Relaxed structures: Pnma PtSi(100) on Pnma CuSbS2(001)

1 cell of PtSi(100) on 1 of CuSbS2(001), with [010] along [010]; the film is strained by +4.5% and +1.9% in the plane and −3.0% along its normal. The learned potential PET-MAD placed the film on the substrate, for up to three pairs of terminations. DFT then relaxed up to 6 Å on each side of the interface, with the rest of the substrate held and the rest of the film rigid, and the same atoms of each slab alone.

The interface (8 Cu, 10 Pt, 16 S, 8 Sb and 10 Si atoms), relaxed in r2SCAN+rVV10:
52
Lattice="3.7688 0 0 0 6.0424 0 0 0 56" pbc="T T F"
Sb 0.948 4.495 7.552
S 0.947 0.781 7.931
Cu 2.834 1.495 8.999
S 2.831 3.757 9.128
S 2.822 0.765 11.164
Cu 2.826 4.528 11.263
S 0.942 3.774 12.322
Sb 0.942 1.37 12.806
Sb 2.827 4.672 14.639
S 2.827 2.269 15.123
Cu 0.942 1.515 16.207
S 0.942 5.284 16.293
S 0.942 2.263 18.36
Cu 0.942 4.536 18.446
S 2.827 5.29 19.529
Sb 2.827 1.651 20.014
Sb 0.942 4.391 21.847
S 0.942 0.752 22.331
Cu 2.827 1.506 23.415
S 2.827 3.78 23.501
S 2.827 0.758 25.567
Cu 2.827 4.527 25.654
S 0.942 3.774 26.737
Sb 0.942 1.37 27.221
Sb 2.827 4.672 29.054
S 2.827 2.269 29.539
Cu 0.936 1.539 30.646
S 0.92 5.303 30.698
S 1.307 2.262 32.752
Cu 0.889 4.437 32.825
S 2.785 5.277 33.739
Sb 3.426 1.654 34.549
Si 2.583 5.046 35.906
Pt 0.701 0.312 36.751
Pt 2.576 2.82 36.839
Si 0.705 4.041 37.709
Si 2.716 1.008 38.523
Pt 0.911 5.714 39.507
Pt 2.85 3.339 39.587
Si 0.86 2.009 40.484
Si 2.572 5.042 41.272
Pt 0.574 0.33 42.237
Pt 2.457 2.71 42.273
Si 0.69 4.039 43.238
Si 2.778 1.069 44.058
Pt 0.994 5.786 44.908
Pt 2.77 3.41 44.974
Si 0.732 2.031 46.067
Si 2.478 5.041 46.853
Pt 0.56 0.202 47.671
Pt 2.469 2.718 47.719
Si 0.605 3.963 48.502

The slab of Pnma CuSbS2(001) alone (8 Cu, 16 S and 8 Sb atoms), relaxed in r2SCAN+rVV10:
32
Lattice="3.7688 0 0 0 6.0424 0 0 0 40.32" pbc="T T F"
Sb 0.948 4.495 6.781
S 0.947 0.781 7.16
Cu 2.834 1.495 8.228
S 2.831 3.757 8.358
S 2.822 0.765 10.393
Cu 2.826 4.528 10.492
S 0.942 3.774 11.551
Sb 0.942 1.37 12.035
Sb 2.827 4.672 13.868
S 2.827 2.269 14.353
Cu 0.942 1.515 15.436
S 0.942 5.284 15.522
S 0.942 2.263 17.589
Cu 0.942 4.536 17.675
S 2.827 5.29 18.759
Sb 2.827 1.651 19.243
Sb 0.942 4.391 21.076
S 0.942 0.752 21.56
Cu 2.827 1.506 22.644
S 2.827 3.78 22.73
S 2.827 0.758 24.797
Cu 2.827 4.527 24.883
S 0.942 3.774 25.966
Sb 0.942 1.37 26.451
Sb 2.827 4.672 28.284
S 2.827 2.269 28.768
Cu 0.942 1.516 29.867
S 0.942 5.281 29.934
S 0.939 2.316 31.993
Cu 0.94 4.573 32.097
S 2.825 5.264 33.165
Sb 2.823 1.551 33.554

The strained slab of Pnma PtSi(100) alone (10 Pt and 10 Si atoms), relaxed in r2SCAN+rVV10:
20
Lattice="3.7688 0 0 0 6.0424 0 0 0 25.6" pbc="T T F"
Si 2.518 5.188 6.551
Pt 0.626 0.374 7.349
Pt 2.492 2.907 7.4
Si 0.628 4.068 8.197
Si 2.651 1.041 8.974
Pt 0.948 5.677 10.076
Pt 2.93 3.325 10.159
Si 0.941 1.982 10.975
Si 2.595 5.055 11.816
Pt 0.598 0.343 12.781
Pt 2.481 2.724 12.818
Si 0.713 4.053 13.783
Si 2.801 1.083 14.603
Pt 2.794 3.424 15.519
Pt 1.018 5.8 15.452
Si 0.756 2.045 16.611
Si 2.501 5.055 17.397
Pt 0.583 0.216 18.215
Pt 2.493 2.732 18.264
Si 0.628 3.977 19.047

The interface (8 Cu, 10 Pt, 16 S, 8 Sb and 10 Si atoms), relaxed in r2SCAN+rVV10:
52
Lattice="3.7688 0 0 0 6.0424 0 0 0 56" pbc="T T F"
S 0.941 2.344 7.426
Cu 0.945 4.447 8.092
S 2.829 5.472 8.518
Sb 2.827 1.808 9.069
Sb 0.94 4.441 11.051
S 0.942 0.787 11.511
Cu 2.827 1.506 12.577
S 2.827 3.78 12.663
S 2.827 0.758 14.73
Cu 2.827 4.527 14.816
S 0.942 3.774 15.899
Sb 0.942 1.37 16.384
Sb 2.827 4.672 18.217
S 2.827 2.269 18.701
Cu 0.942 1.515 19.785
S 0.942 5.284 19.871
S 0.942 2.263 21.937
Cu 0.942 4.536 22.024
S 2.827 5.29 23.107
Sb 2.827 1.651 23.591
Sb 0.942 4.391 25.424
S 0.942 0.752 25.909
Cu 2.827 1.506 26.992
S 2.827 3.78 27.078
S 2.827 0.758 29.145
Cu 2.827 4.527 29.231
S 0.947 3.809 30.277
Sb 0.94 1.447 30.765
Sb 2.857 4.926 32.703
S 2.884 2.523 33.361
S 0.97 5.48 34.318
Cu 1.002 1.831 34.494
Si 2.838 2.683 36.004
Pt 0.934 1.508 37.011
Pt 2.816 4.914 36.976
Si 0.952 3.821 37.856
Si 2.951 0.771 38.568
Pt 1.255 2.183 39.705
Pt 3.258 4.555 39.772
Si 1.269 5.887 40.6
Si 2.921 2.822 41.433
Pt 0.924 1.492 42.397
Pt 2.807 5.153 42.434
Si 1.039 3.824 43.399
Si 3.127 0.752 44.219
Pt 1.344 2.077 45.069
Pt 3.12 4.453 45.136
Si 1.082 5.833 46.228
Si 2.827 2.822 47.014
Pt 0.909 1.619 47.832
Pt 2.819 5.146 47.88
Si 0.954 3.9 48.663

The slab of Pnma CuSbS2(001) alone (8 Cu, 16 S and 8 Sb atoms), relaxed in r2SCAN+rVV10:
32
Lattice="3.7688 0 0 0 6.0424 0 0 0 40.32" pbc="T T F"
S 0.941 2.344 6.678
Cu 0.945 4.447 7.343
S 2.829 5.472 7.769
Sb 2.827 1.808 8.32
Sb 0.94 4.441 10.302
S 0.942 0.787 10.763
Cu 2.827 1.506 11.828
S 2.827 3.78 11.915
S 2.827 0.758 13.981
Cu 2.827 4.527 14.068
S 0.942 3.774 15.151
Sb 0.942 1.37 15.635
Sb 2.827 4.672 17.468
S 2.827 2.269 17.953
Cu 0.942 1.515 19.036
S 0.942 5.284 19.122
S 0.942 2.263 21.189
Cu 0.942 4.536 21.275
S 2.827 5.29 22.358
Sb 2.827 1.651 22.843
Sb 0.942 4.391 24.676
S 0.942 0.752 25.16
Cu 2.827 1.506 26.244
S 2.827 3.78 26.33
S 2.827 0.758 28.396
Cu 2.827 4.527 28.483
S 0.942 3.818 29.58
Sb 0.942 1.428 30.019
Sb 2.824 4.783 32.031
S 2.822 2.4 32.554
Cu 0.938 1.4 33.024
S 0.939 5.327 33.665
